Relaxed structures from a DFT study of these cases:
- C on O's site with added F near the interface of amorphous SiO2 on amorphous InGaZnO4 (model 2)
- C on O's site near the interface of amorphous SiO2 on amorphous InGaZnO4 (model 2)

They can include metastable forms and reference structures, such as a clean host or a free molecule. Learned potentials proposed many of the starting structures, and made any amorphous part.

A periodic cell (CGa20In20O149Si35Zn20, charge +2), relaxed in r2SCAN:
245
Lattice="11 0 0 0 11 0 0 0 26.7144" pbc="T T T"
O 6.998 1.448 0.143
In 8.43 5.796 0.055
O 3.552 9.014 0.148
Zn 9.025 1.139 0.18
O 7.255 3.956 0.515
Zn 10.743 3.489 0.578
O 6.736 6.91 0.724
Zn 5.886 0.158 0.914
O 6.794 9.475 0.884
O 9.748 10.519 0.944
Ga 2.571 10.474 1.052
Zn 2.674 7.532 1.213
O 9.769 7.769 1.22
Zn 2.391 2.537 1.651
O 3.974 6.215 1.669
O 4.238 0.035 1.777
O 9.562 2.382 1.779
O 1.456 9.154 1.801
O 1.04 4.053 1.99
O 1.628 0.829 2.064
O 9.097 5.324 2.052
In 8.527 9.183 2.182
Zn 10.757 6.513 2.257
Zn 10.576 0.691 2.363
In 7.911 3.447 2.525
In 5.739 6.664 2.548
O 1.505 6.8 2.941
O 3.513 3.269 2.981
In 2.855 5.205 3.142
O 6.612 2.006 3.31
O 7.489 7.658 3.419
Ga 4.563 10.262 3.449
O 8.976 10.747 3.511
O 6.771 5.08 3.613
Ga 1.63 8.558 3.612
O 3.538 8.753 3.712
In 0.079 3.538 3.754
Ga 8.52 5.998 3.768
O 6.357 10.191 3.773
Zn 4.835 2.361 3.99
Zn 1.923 0.709 4.056
O 0.224 1.573 4.217
Ga 7.43 0.652 4.27
O 9.168 4.058 4.329
O 4.443 6.256 4.396
O 10.086 6.771 4.353
O 3.807 0.62 4.468
O 0.907 9.97 4.614
O 1.596 4.591 5.034
Zn 10.116 0.129 5.122
Zn 6.905 8.708 5.074
Ga 5.745 5.169 5.275
Ga 3.74 7.719 5.43
O 8.59 1.332 5.567
O 4.599 3.64 5.602
O 1.802 7.768 5.554
In 0.267 6.253 5.983
O 6.695 6.792 6.048
O 4.999 9.05 5.988
Ga 2.802 3.58 6.099
O 8.226 9.604 6.221
O 6.071 0.991 6.258
In 9.011 3.249 6.321
O 7.038 4.257 6.38
In 4.206 0.109 6.512
Ga 1.081 9.429 6.453
O 2.553 1.773 6.556
O 10.997 2.993 6.944
O 10.982 10.941 6.937
O 9.544 5.31 6.953
O 4.09 6.675 7.015
Zn 6.061 2.73 7.127
Zn 7.743 0.364 7.182
Ga 7.8 5.841 7.18
O 2.622 9.889 7.344
Ga 0.88 1.447 7.384
Zn 5.66 7.803 7.436
O 10.838 8.377 7.564
Ga 9.044 8.926 7.678
O 2.731 4.155 7.893
O 1.194 6.192 7.963
O 8.039 2.2 8.053
Zn 0.735 4.129 8.331
Ga 3.037 6.033 8.316
O 8.228 7.402 8.353
O 4.353 0.561 8.648
Zn 3.285 2.421 8.832
O 5.331 3.041 8.904
O 8.308 10.107 8.948
O 7.009 5.323 8.958
O 1.385 1.961 9.137
Ga 0.656 7.633 9.138
O 5.432 8.615 9.101
In 3.598 9.611 9.167
C 10.387 4.819 9.616
O 2.52 7.714 9.614
Ga 8.559 2.366 9.751
Ga 5.566 4.61 9.799
O 10.317 6.12 9.793
Ga 8.362 6.216 9.788
O 4.097 5.719 9.851
O 9.245 4.28 9.984
In 5.327 1.328 10.341
O 9.975 1.375 10.261
Zn 9.711 10.475 10.274
In 6.947 8.967 10.42
O 0.01 8.9 10.486
Ga 0.573 2.255 10.813
O 3.675 2.516 10.849
O 3.323 10.434 11.04
O 7.297 2.073 11.082
Ga 3.676 7.033 11.218
O 7.939 7.098 11.286
O 5.943 10.61 11.367
O 5.699 4.561 11.738
O 8.561 9.686 11.743
In 1.461 9.939 11.756
Ga 3.746 3.903 11.949
O 5.332 7.816 11.912
O 0.897 0.956 12.114
Zn 0.141 4.405 12.141
O 3.096 5.612 12.352
In 9.659 7.959 12.416
O 2.716 8.195 12.377
O 10.912 6.278 12.518
Zn 7.026 3.319 12.647
In 7.413 0.283 12.672
In 4.325 9.655 12.794
In 6.675 6.35 12.868
Zn 1.438 7.058 13.309
O 6.097 1.923 13.542
O 2.999 3.317 13.528
O 8.119 4.686 13.457
O 0.332 8.951 13.462
O 8.956 0.802 13.829
In 1.147 2.036 13.842
O 10.477 3.49 13.807
O 2.444 10.468 13.829
O 8.213 7.464 13.94
O 5.675 10.536 14.15
In 3.381 5.104 14.48
O 5.279 6.19 14.472
Si 9.203 4.13 14.611
Si 1.157 9.864 14.578
Si 5.602 1.038 14.825
O 0.16 0.091 14.974
Si 9.514 0.049 15.118
O 2.082 6.552 15.187
O 8.914 9.556 15.235
O 4.138 1.445 15.353
Si 8.171 8.144 15.422
O 8.302 3.087 15.459
O 4.022 8.213 15.635
O 1.684 2.56 15.689
O 9.767 5.184 15.723
Si 5.308 7.229 15.761
O 6.591 8.173 15.801
O 1.476 8.998 15.891
O 6.626 1.193 16.074
Si 3.175 2.415 16.204
Si 2.525 7.809 16.164
O 3.917 3.97 16.251
O 9.203 0.823 16.488
Si 8.014 1.909 16.527
O 8.882 7.38 16.632
O 5.112 6.222 17.009
Si 9.375 5.923 17.126
Si 4.671 4.753 17.528
O 3.113 1.944 17.72
O 2.604 7.524 17.723
O 5.927 3.887 17.95
O 8.203 5.129 17.902
O 8.026 2.476 18.029
O 10.565 6.17 18.185
O 0.71 0.794 18.436
Si 7.43 3.873 18.565
O 3.615 4.868 18.706
Si 1.968 1.782 18.843
O 1.364 3.214 19.276
Si 2.576 7.934 19.3
O 9.835 9.777 19.262
O 2.994 9.47 19.535
Si 10.818 0.052 19.589
Si 10.841 6.561 19.751
O 1.105 7.558 19.814
O 2.843 1.104 20.025
O 3.62 7.043 20.13
O 7.428 3.91 20.166
Si 3.779 5.449 20.226
O 9.888 1.138 20.371
O 9.649 7.427 20.437
O 0.115 5.168 20.544
Si 9.248 8.991 20.607
Si 2.522 10.625 20.585
Si 1.232 3.996 20.691
O 5.259 5.216 20.74
O 0.925 10.504 20.651
O 7.655 9.052 20.952
O 2.639 4.712 21.087
Si 6.508 4.454 21.392
Si 9.35 0.589 21.81
O 0.937 2.849 21.787
O 9.778 9.976 21.842
O 7.727 0.541 21.896
O 3.141 10.519 22.043
O 5.899 3.225 22.24
Si 7.195 10.013 22.21
O 7.327 5.5 22.269
O 5.603 9.874 22.299
O 10.001 1.502 22.969
Si 4.385 10.619 23.042
Si 0.43 2.244 23.186
O 4.893 1.1 23.418
O 9.616 4.984 23.399
O 8.835 7.414 23.353
Si 8.268 5.896 23.515
Si 5.33 2.63 23.609
O 7.797 9.724 23.698
O 1.374 1.196 24.008
O 3.974 3.376 24.165
O 0.464 3.46 24.238
O 0.947 5.992 24.263
Si 8.866 8.688 24.352
O 3.894 9.92 24.404
Si 10.781 4.884 24.486
O 6.483 2.837 24.743
O 3.22 7.335 24.792
O 10.301 9.217 24.795
O 7.56 5.658 24.919
Si 2.062 6.356 25.374
O 5.592 8.295 25.425
Si 4.013 8.637 25.36
Si 1.221 1.236 25.631
Si 3.477 3.515 25.692
O 8.178 8.203 25.775
O 2.754 4.942 25.911
O 10.252 4.902 26.044
O 10.808 1.798 26.198
O 2.401 2.336 26.228
O 1.552 10.767 26.224
Si 6.381 2.912 26.359
Si 6.749 8.248 26.515
O 1.31 7.133 26.582
O 4.77 3.169 26.66
In 0.015 9.018 26.709

A periodic cell (CGa20In20O149Si35Zn20, charge +2), relaxed in r2SCAN:
245
Lattice="11 0 0 0 11 0 0 0 26.7144" pbc="T T T"
In 10.956 9.009 0.025
In 8.425 5.815 0.116
O 3.502 9.019 0.129
Zn 9.009 1.153 0.221
O 6.983 1.487 0.162
Zn 10.737 3.499 0.582
O 7.218 3.986 0.578
O 6.708 6.91 0.757
Zn 5.856 0.169 0.858
O 6.734 9.474 0.889
O 9.706 10.523 0.982
Ga 2.521 10.486 1.057
Zn 2.645 7.531 1.194
O 9.682 7.77 1.26
O 4.209 0.046 1.726
Zn 2.356 2.508 1.702
O 3.924 6.201 1.679
O 9.566 2.417 1.83
O 1.418 9.145 1.781
O 1.029 4.053 1.997
O 1.604 0.81 2.138
O 9.082 5.309 2.139
In 8.434 9.207 2.226
Zn 10.555 0.679 2.412
Zn 10.675 6.565 2.352
In 7.877 3.427 2.574
In 5.697 6.606 2.572
O 1.444 6.813 2.954
O 3.43 3.256 3.077
In 2.774 5.204 3.131
O 6.607 1.992 3.375
Ga 4.556 10.232 3.367
O 7.434 7.609 3.454
O 8.91 10.77 3.531
Ga 1.625 8.578 3.587
In 10.983 3.543 3.71
O 6.736 5.04 3.67
O 3.531 8.723 3.679
O 6.338 10.156 3.758
Ga 8.468 5.971 3.856
Zn 4.824 2.36 4.001
Zn 1.909 0.807 4.198
O 0.142 1.596 4.253
O 3.848 0.584 4.424
Ga 7.354 0.631 4.4
O 9.125 4.054 4.449
O 4.406 6.189 4.407
O 10.012 6.757 4.477
O 0.916 9.976 4.59
Zn 10.081 0.04 5.101
O 1.464 4.613 5.068
Zn 6.865 8.634 5.089
Ga 5.715 5.115 5.34
Ga 3.705 7.658 5.409
O 1.787 7.745 5.548
O 4.591 3.577 5.637
O 8.622 1.273 5.659
O 5.018 8.941 5.943
Ga 2.745 3.583 6.016
In 0.261 6.297 6.073
O 8.263 9.495 6.123
O 6.16 0.931 6.208
O 2.328 1.779 6.23
O 6.628 6.687 6.188
In 8.957 3.18 6.398
Ga 1.085 9.421 6.419
In 4.324 10.971 6.382
O 7.002 4.185 6.47
O 10.94 10.875 6.897
O 3.962 6.643 7.015
Zn 7.825 0.303 7.249
O 9.547 5.263 7.208
O 2.677 9.894 7.215
Ga 0.86 1.389 7.316
Zn 6.025 2.657 7.269
Ga 7.695 5.736 7.38
O 10.77 2.875 7.493
Zn 5.505 7.75 7.51
O 10.88 8.257 7.469
Ga 9.053 8.762 7.564
O 2.796 4.049 7.797
O 7.871 2.214 8.146
Ga 3.018 5.841 8.326
O 1.121 6.061 8.259
O 4.442 0.666 8.432
O 8.178 7.354 8.431
Zn 10.992 4.49 8.491
Zn 3.278 2.361 8.666
O 8.385 10.058 8.777
O 1.649 1.241 9
O 5.405 8.831 9.039
In 3.494 9.808 9.123
O 5.228 3.042 9.214
O 7.236 5.108 9.15
Ga 0.714 7.832 9.232
O 2.608 7.861 9.564
Ga 8.541 2.713 9.759
O 4.24 5.876 9.771
Ga 8.78 6.118 9.824
Ga 5.625 4.68 10.014
Zn 9.878 10.505 9.958
O 9.839 1.446 10.099
O 0.567 9.585 10.093
In 5.458 1.19 10.209
O 10.369 7.088 10.246
In 7.118 8.839 10.225
Ga 0.553 2.035 10.261
O 9.528 4.325 10.285
O 2.809 3.469 10.434
C 1.615 3.694 10.627
Ga 3.751 7.248 11.046
O 3.668 10.956 10.959
O 7.335 2.17 11.088
O 7.98 7.038 11.223
O 6.265 10.575 11.246
O 8.825 9.685 11.511
In 1.689 10.386 11.679
O 5.901 4.764 11.841
O 5.418 7.899 11.77
O 0.837 1.273 11.922
Ga 1.481 5.016 12.085
Zn 9.809 4.606 12.248
In 9.799 7.925 12.216
O 2.887 8.67 12.193
In 7.808 0.429 12.326
O 2.935 6.14 12.351
In 4.638 9.785 12.555
Zn 6.832 3.353 12.723
O 0.07 6.12 12.709
In 6.707 6.468 12.791
Zn 1.693 7.472 13.339
O 6.203 1.748 13.441
O 2.216 3.856 13.353
O 0.41 9.012 13.368
O 8.212 4.61 13.532
O 10.298 3.273 13.706
O 2.202 10.915 13.743
In 1.1 2.066 13.815
O 8.375 7.429 13.817
O 8.819 0.649 13.983
O 5.458 10.463 14.249
In 3.481 5.168 14.273
O 5.306 6.274 14.396
Si 1.107 10.019 14.513
Si 5.563 0.993 14.741
Si 9.188 3.91 14.731
O 0.054 0.113 15.066
O 4.136 1.694 15.11
O 2.247 6.695 15.107
Si 9.443 10.92 15.242
Si 8.299 7.987 15.35
O 9.118 9.357 15.356
O 8.195 2.948 15.543
O 1.671 2.557 15.669
Si 5.383 7.273 15.721
O 6.721 8.134 15.679
O 4.16 8.319 15.708
O 1.65 9.148 15.744
O 9.9 4.859 15.838
O 6.46 1.119 16.091
Si 3.177 2.498 16.127
O 3.904 4.069 16.145
Si 2.635 7.929 16.12
O 8.882 7.077 16.517
O 9.02 0.65 16.603
Si 7.852 1.758 16.602
O 5.207 6.246 16.954
Si 9.446 5.716 17.16
Si 4.683 4.799 17.447
O 3.175 2 17.642
O 2.578 7.635 17.679
O 5.911 3.908 17.91
O 8.299 4.94 17.979
O 7.854 2.318 18.104
O 10.601 6.129 18.202
O 0.76 0.817 18.393
Si 7.377 3.773 18.602
O 3.624 4.926 18.626
Si 2.029 1.811 18.774
O 9.907 9.787 19.246
O 1.402 3.223 19.25
Si 2.591 7.973 19.27
O 3.011 9.5 19.545
Si 10.864 0.089 19.557
Si 10.874 6.555 19.758
O 1.138 7.553 19.808
O 2.921 1.134 19.942
O 3.66 7.077 20.062
O 7.366 3.83 20.204
Si 3.8 5.481 20.155
O 9.904 1.161 20.325
O 9.686 7.441 20.431
O 0.141 5.164 20.562
Si 9.295 9.01 20.586
O 0.969 10.597 20.648
Si 2.568 10.688 20.564
Si 1.272 4 20.671
O 5.269 5.23 20.694
O 7.697 9.075 20.926
O 2.674 4.741 21.03
Si 6.459 4.433 21.409
Si 9.378 0.611 21.77
O 1.008 2.862 21.787
O 9.816 10.001 21.818
O 7.757 0.559 21.872
O 3.183 10.63 22.025
Si 7.222 10.032 22.183
O 5.803 3.233 22.264
O 7.274 5.462 22.314
O 5.627 9.903 22.273
O 10.028 1.53 22.924
Si 4.414 10.632 23.043
Si 0.454 2.263 23.173
O 9.567 4.967 23.42
O 8.783 7.397 23.37
O 4.941 1.081 23.515
Si 8.222 5.879 23.551
Si 5.298 2.638 23.655
O 7.81 9.737 23.677
O 1.368 1.213 24.028
O 3.922 3.348 24.205
O 0.447 3.469 24.236
O 0.897 5.998 24.268
Si 8.835 8.678 24.36
O 3.881 9.879 24.36
Si 10.741 4.88 24.495
O 6.452 2.906 24.778
O 3.177 7.319 24.794
O 10.277 9.183 24.813
O 7.546 5.663 24.975
Si 3.975 8.622 25.349
Si 2.011 6.355 25.381
O 5.551 8.263 25.439
Si 1.184 1.251 25.647
Si 3.434 3.517 25.731
O 8.134 8.224 25.787
O 2.702 4.943 25.928
O 10.221 4.901 26.059
O 10.768 1.813 26.208
O 1.499 10.783 26.242
O 2.363 2.339 26.273
Si 6.353 2.954 26.394
Si 6.707 8.236 26.53
O 1.261 7.133 26.589
O 4.736 3.19 26.699

A periodic cell (CGa20In20O149Si35Zn20, charge +2), relaxed in r2SCAN:
245
Lattice="11 0 0 0 11 0 0 0 26.7144" pbc="T T T"
In 8.404 5.808 0.049
In 10.977 9.067 0.038
Zn 9.032 1.204 0.209
O 6.997 1.495 0.174
O 3.536 9.034 0.155
Zn 10.776 3.545 0.536
O 7.236 3.99 0.543
O 6.712 6.912 0.742
Zn 5.876 0.162 0.847
O 6.786 9.489 0.878
O 9.727 10.593 1
Ga 2.554 10.509 1.062
Zn 2.65 7.543 1.197
O 9.726 7.878 1.298
O 4.239 0.078 1.732
Zn 2.423 2.545 1.658
O 3.951 6.218 1.664
O 9.607 2.468 1.796
O 1.443 9.186 1.791
O 1.096 4.087 1.926
O 1.649 0.859 2.12
O 9.089 5.379 2.056
Zn 10.707 6.623 2.32
In 8.468 9.28 2.251
Zn 10.606 0.742 2.388
In 7.916 3.473 2.541
In 5.709 6.654 2.563
O 1.488 6.84 2.924
O 3.471 3.283 3.059
In 2.819 5.233 3.135
O 6.643 2.07 3.409
O 7.444 7.668 3.439
Ga 4.586 10.258 3.375
In 0.071 3.59 3.641
O 6.775 5.087 3.647
Ga 1.658 8.601 3.596
O 8.937 10.842 3.576
O 3.572 8.743 3.672
O 6.377 10.216 3.736
Ga 8.503 6.038 3.784
Zn 4.836 2.377 3.986
Zn 1.951 0.826 4.174
O 0.198 1.653 4.229
O 9.195 4.105 4.314
O 3.88 0.606 4.435
Ga 7.379 0.696 4.415
O 4.433 6.217 4.401
O 10.054 6.818 4.392
O 0.967 10.021 4.592
O 1.525 4.629 5.034
Zn 10.137 0.153 5.099
Zn 6.863 8.69 5.06
Ga 5.763 5.151 5.311
Ga 3.724 7.677 5.42
O 1.808 7.773 5.523
O 8.641 1.376 5.704
O 4.611 3.633 5.671
O 5.039 8.967 5.942
In 0.238 6.329 6.048
Ga 2.746 3.613 6.067
O 6.66 6.677 6.141
O 6.166 0.939 6.193
O 8.202 9.553 6.177
O 2.428 1.786 6.278
In 9.125 3.311 6.267
O 7.107 4.144 6.437
Ga 1.092 9.443 6.426
In 4.297 10.991 6.421
O 10.963 10.918 6.875
Zn 5.976 2.705 7.042
O 9.557 5.313 7.007
O 4.026 6.636 7.014
Zn 7.878 0.293 7.205
Ga 0.902 1.41 7.323
O 10.88 2.928 7.327
Ga 7.772 5.752 7.311
O 2.692 9.851 7.256
O 10.839 8.316 7.442
Zn 5.591 7.751 7.471
Ga 9.028 8.791 7.585
O 2.674 4.105 7.868
O 1.135 6.196 8.077
Ga 3.001 5.995 8.347
O 8.195 7.345 8.375
O 4.518 0.567 8.499
O 7.799 1.854 8.491
Zn 0.644 4.306 8.55
Zn 3.4 2.383 8.746
O 8.354 10.031 8.874
O 1.746 1.207 8.958
O 5.303 3.041 8.97
O 7.191 5.202 9.078
O 5.373 8.707 9.055
Ga 0.666 7.758 9.194
In 3.506 9.754 9.178
O 2.579 7.731 9.609
In 6.104 1.165 9.724
Ga 5.645 4.65 9.816
O 4.139 5.718 9.842
Ga 8.744 6.206 9.82
Ga 8.708 2.643 9.857
O 0.552 9.564 9.998
O 9.345 4.414 10.096
Zn 9.762 10.024 10.125
O 10.52 2.547 10.345
C 10.757 4.015 10.319
O 10.29 7.176 10.296
In 6.903 8.779 10.417
Ga 1.304 1.907 10.563
O 2.793 3.002 10.579
O 3.373 10.587 11.058
O 7.558 2.074 11.189
Ga 3.658 7.111 11.165
O 6.103 10.641 11.169
O 7.829 6.951 11.261
O 5.548 4.429 11.726
O 8.634 9.588 11.658
Ga 3.579 4.035 11.809
In 1.509 10.023 11.783
O 5.32 7.864 11.872
O 0.889 1.047 12.099
Zn 10.92 4.717 12.154
O 3.053 5.742 12.352
In 9.613 7.843 12.408
O 2.729 8.287 12.359
In 7.455 0.264 12.603
Zn 6.982 3.316 12.657
In 4.342 9.73 12.738
In 6.632 6.342 12.871
O 10.846 6.339 13.053
Zn 1.508 7.141 13.337
O 2.936 3.349 13.404
O 0.316 9.072 13.367
O 6.136 1.885 13.53
O 8.068 4.695 13.481
O 10.419 3.492 13.737
O 8.965 0.721 13.814
In 1.065 2.114 13.846
O 2.453 10.533 13.834
O 8.124 7.5 13.927
O 5.701 10.514 14.092
In 3.374 5.079 14.446
O 5.249 6.224 14.459
Si 1.153 9.905 14.541
Si 9.171 4.111 14.605
Si 5.617 1.013 14.793
O 0.17 0.129 14.988
Si 9.522 0.012 15.126
O 2.134 6.54 15.21
O 4.146 1.443 15.304
O 8.966 9.509 15.28
O 8.278 3.04 15.43
Si 8.152 8.131 15.427
O 1.714 2.634 15.653
O 4.021 8.257 15.656
O 9.764 5.104 15.754
Si 5.293 7.257 15.76
O 6.579 8.195 15.835
O 1.45 8.977 15.818
O 6.612 1.142 16.069
Si 3.195 2.41 16.172
O 3.956 3.953 16.216
Si 2.524 7.825 16.159
O 9.19 0.8 16.483
Si 7.993 1.876 16.516
O 8.85 7.315 16.608
O 5.105 6.226 16.991
Si 9.375 5.884 17.131
Si 4.677 4.753 17.502
O 3.099 1.916 17.679
O 2.575 7.578 17.725
O 5.927 3.892 17.949
O 8.221 5.097 17.939
O 8.001 2.447 18.017
O 10.563 6.182 18.183
O 0.701 0.784 18.431
Si 7.426 3.845 18.571
O 3.605 4.862 18.669
Si 1.965 1.774 18.819
O 1.361 3.207 19.252
Si 2.569 7.943 19.308
O 9.837 9.771 19.279
Si 10.813 0.053 19.595
O 2.994 9.472 19.573
Si 10.837 6.562 19.752
O 1.103 7.556 19.834
O 2.848 1.11 20.002
O 3.623 7.035 20.105
O 7.42 3.871 20.175
Si 3.776 5.44 20.191
O 9.875 1.136 20.373
O 0.111 5.159 20.532
O 9.647 7.424 20.451
Si 9.248 8.988 20.624
Si 2.521 10.645 20.597
Si 1.231 3.99 20.668
O 5.255 5.197 20.704
O 0.923 10.529 20.666
O 7.654 9.052 20.973
O 2.639 4.705 21.057
Si 6.501 4.452 21.383
Si 9.349 0.592 21.817
O 0.94 2.847 21.771
O 7.727 0.543 21.918
O 9.776 9.978 21.858
O 3.136 10.571 22.059
O 7.311 5.52 22.249
Si 7.189 10.017 22.226
O 5.893 3.243 22.259
O 5.595 9.895 22.306
O 10.004 1.513 22.968
Si 4.383 10.645 23.055
Si 0.43 2.262 23.177
O 4.899 1.119 23.449
O 9.597 4.991 23.373
O 8.832 7.419 23.368
Si 8.249 5.902 23.504
Si 5.324 2.654 23.626
O 7.776 9.719 23.72
O 1.373 1.224 24.014
O 3.967 3.402 24.175
O 0.459 3.49 24.217
O 0.925 6.026 24.244
Si 8.85 8.688 24.372
O 3.893 9.941 24.416
Si 10.765 4.911 24.459
O 6.47 2.864 24.767
O 3.199 7.363 24.793
O 10.271 9.242 24.833
O 7.54 5.649 24.906
Si 2.03 6.391 25.366
O 5.578 8.301 25.44
Si 4 8.655 25.369
Si 1.213 1.27 25.634
Si 3.46 3.553 25.697
O 8.166 8.172 25.79
O 2.724 4.974 25.901
O 10.229 4.938 26.016
O 10.8 1.841 26.192
O 2.396 2.364 26.233
O 1.529 10.807 26.243
Si 6.363 2.949 26.38
Si 6.736 8.245 26.531
O 1.274 7.166 26.573
O 4.751 3.213 26.677

A periodic cell (CGa20In20O149Si35Zn20, charge +2), relaxed in r2SCAN:
245
Lattice="11 0 0 0 11 0 0 0 26.7144" pbc="T T T"
In 10.976 8.989 0
In 8.427 5.806 0.097
O 3.52 8.994 0.135
Zn 9.02 1.123 0.196
O 6.991 1.46 0.151
Zn 10.736 3.479 0.577
O 7.235 3.962 0.558
O 6.705 6.898 0.738
Zn 5.865 0.16 0.892
O 6.746 9.463 0.874
O 9.72 10.492 0.95
Ga 2.535 10.459 1.05
Zn 2.659 7.503 1.195
O 9.704 7.734 1.22
O 4.21 0.023 1.748
Zn 2.373 2.492 1.68
O 3.924 6.165 1.682
O 9.573 2.376 1.814
O 1.434 9.117 1.781
O 1.04 4.03 1.992
O 1.6 0.793 2.11
O 9.084 5.288 2.103
In 8.456 9.163 2.188
Zn 10.696 6.528 2.313
Zn 10.554 0.646 2.39
In 7.889 3.399 2.552
In 5.699 6.587 2.556
O 1.454 6.774 2.969
O 3.444 3.224 3.067
In 2.797 5.172 3.155
O 6.593 1.962 3.332
O 7.43 7.592 3.426
Ga 4.548 10.21 3.398
O 8.936 10.719 3.498
O 6.743 5.013 3.646
Ga 1.637 8.544 3.587
In 0.021 3.504 3.712
O 3.539 8.689 3.688
O 6.338 10.127 3.729
Ga 8.467 5.952 3.808
Zn 4.82 2.321 4.011
Zn 1.909 0.739 4.145
Ga 7.363 0.594 4.329
O 0.178 1.561 4.268
O 3.819 0.555 4.445
O 9.143 4.016 4.389
O 4.426 6.173 4.411
O 10.003 6.775 4.394
O 0.917 9.93 4.599
Zn 10.093 0.019 5.097
O 1.49 4.555 5.111
Zn 6.854 8.627 5.058
Ga 5.745 5.098 5.331
Ga 3.728 7.638 5.428
O 8.6 1.227 5.584
O 1.807 7.717 5.561
O 4.595 3.578 5.652
In 0.224 6.333 6
O 5.012 8.942 5.966
Ga 2.78 3.544 6.087
O 6.694 6.645 6.142
O 8.239 9.487 6.124
O 6.108 0.893 6.165
In 8.994 3.113 6.338
O 2.428 1.731 6.365
O 7.06 4.152 6.432
Ga 1.077 9.369 6.441
In 4.24 0.021 6.464
O 10.95 10.831 6.903
O 9.652 5.179 7.041
O 4.022 6.589 7.022
Zn 7.754 0.221 7.189
Zn 6.06 2.6 7.174
Ga 7.84 5.679 7.286
O 2.641 9.851 7.284
Ga 0.915 1.289 7.386
O 10.79 2.75 7.404
Zn 5.613 7.7 7.454
O 10.839 8.223 7.466
Ga 9.026 8.755 7.57
O 2.64 4.078 7.896
O 7.934 2.07 8.032
Zn 0.502 4.327 8.024
O 1.127 6.105 8.182
O 8.232 7.261 8.326
Ga 3.032 5.959 8.392
O 4.41 0.571 8.555
Zn 3.292 2.446 8.838
O 8.274 9.948 8.819
O 5.352 3.052 8.933
O 1.62 1.385 9.101
O 7.437 5.02 9.142
O 5.393 8.625 9.059
In 3.553 9.649 9.146
Ga 0.647 7.694 9.262
O 2.599 7.665 9.604
Ga 8.501 2.291 9.702
Ga 5.765 4.603 9.813
O 4.267 5.706 9.815
Ga 8.724 6.221 9.832
Zn 9.757 10.3 10.036
O 9.871 1.184 10.097
O 0.459 9.402 10.118
O 9.572 3.966 10.268
O 10.353 6.888 10.342
In 5.23 1.282 10.379
Ga 0.509 1.977 10.417
In 6.941 8.874 10.377
O 3.624 2.579 10.83
C 10.737 3.802 10.77
O 3.49 10.585 11.008
O 7.288 2.08 11.079
O 7.853 7.025 11.233
Ga 3.718 7.1 11.162
O 6.042 10.591 11.324
O 8.633 9.649 11.605
In 1.568 10.206 11.702
O 5.731 4.566 11.765
Ga 3.805 4.005 11.882
O 5.349 7.858 11.877
O 0.92 1.205 12.025
Zn 10.98 4.959 12.287
O 3.099 5.705 12.275
O 2.777 8.349 12.321
In 9.633 7.971 12.359
In 7.514 0.309 12.558
Zn 7.077 3.337 12.661
In 4.414 9.704 12.761
In 6.671 6.372 12.85
O 10.874 6.542 13.155
O 0.37 9.215 13.311
O 8.176 4.723 13.449
Zn 1.525 7.375 13.381
O 6.13 1.923 13.49
O 3.006 3.432 13.452
O 10.531 3.579 13.743
O 8.976 0.808 13.801
In 1.201 2.17 13.793
O 2.465 10.701 13.758
O 8.156 7.543 13.895
O 5.695 10.556 14.15
In 3.377 5.197 14.433
O 5.278 6.285 14.46
Si 1.187 10.043 14.491
Si 9.252 4.151 14.604
Si 5.625 1.069 14.786
O 0.184 0.227 14.976
Si 9.541 0.08 15.103
O 2.16 6.666 15.196
O 9.008 9.561 15.214
O 4.166 1.526 15.307
O 8.347 3.075 15.402
Si 8.204 8.177 15.394
O 1.723 2.675 15.646
O 4.08 8.34 15.648
O 9.813 5.139 15.767
Si 5.338 7.317 15.76
O 6.639 8.231 15.836
O 1.535 9.113 15.756
O 6.624 1.244 16.053
Si 2.574 7.945 16.145
Si 3.209 2.493 16.168
O 3.952 4.045 16.208
O 9.184 0.824 16.479
Si 8.02 1.935 16.504
O 8.926 7.373 16.572
O 5.11 6.304 17
Si 9.412 5.94 17.127
Si 4.686 4.823 17.495
O 3.115 2.007 17.68
O 2.585 7.688 17.709
O 5.947 3.964 17.922
O 8.237 5.177 17.936
O 8.033 2.528 17.996
O 10.598 6.22 18.186
O 0.723 0.839 18.423
Si 7.44 3.917 18.558
O 3.621 4.911 18.671
Si 1.982 1.835 18.815
O 1.364 3.255 19.269
Si 2.592 8 19.306
O 9.87 9.813 19.256
Si 10.831 0.105 19.582
O 3.012 9.525 19.586
Si 10.862 6.599 19.755
O 1.135 7.585 19.837
O 2.87 1.165 19.991
O 3.656 7.084 20.082
O 7.411 3.914 20.163
Si 3.785 5.487 20.193
O 9.874 1.175 20.356
O 9.669 7.466 20.436
O 0.111 5.199 20.548
Si 9.266 9.029 20.594
Si 2.537 10.707 20.597
Si 1.236 4.034 20.686
O 5.251 5.223 20.731
O 0.939 10.596 20.664
O 7.669 9.086 20.931
O 2.638 4.767 21.06
Si 6.487 4.448 21.391
Si 9.349 0.62 21.798
O 0.958 2.89 21.795
O 9.787 10.01 21.833
O 7.728 0.565 21.9
O 3.152 10.638 22.058
O 5.873 3.219 22.242
Si 7.196 10.032 22.195
O 7.292 5.481 22.299
O 5.601 9.895 22.279
O 10.006 1.532 22.953
Si 4.4 10.639 23.054
Si 0.437 2.265 23.181
O 9.581 4.963 23.417
O 8.803 7.398 23.362
O 4.947 1.089 23.496
Si 8.238 5.881 23.54
Si 5.334 2.639 23.63
O 7.789 9.724 23.684
O 1.366 1.207 24.012
O 3.961 3.36 24.179
O 0.454 3.462 24.254
O 0.907 5.992 24.262
Si 8.837 8.678 24.353
O 3.885 9.898 24.385
Si 10.751 4.877 24.498
O 6.483 2.886 24.763
O 3.183 7.324 24.776
O 10.277 9.194 24.799
O 7.552 5.659 24.958
Si 3.984 8.619 25.346
Si 2.03 6.346 25.366
O 5.558 8.255 25.419
Si 1.203 1.236 25.634
Si 3.458 3.508 25.704
O 8.142 8.21 25.778
O 2.727 4.935 25.904
O 10.232 4.896 26.061
O 10.788 1.792 26.205
O 2.385 2.328 26.247
O 1.526 10.766 26.226
Si 6.37 2.929 26.378
Si 6.71 8.227 26.514
O 1.281 7.118 26.581
O 4.753 3.171 26.676
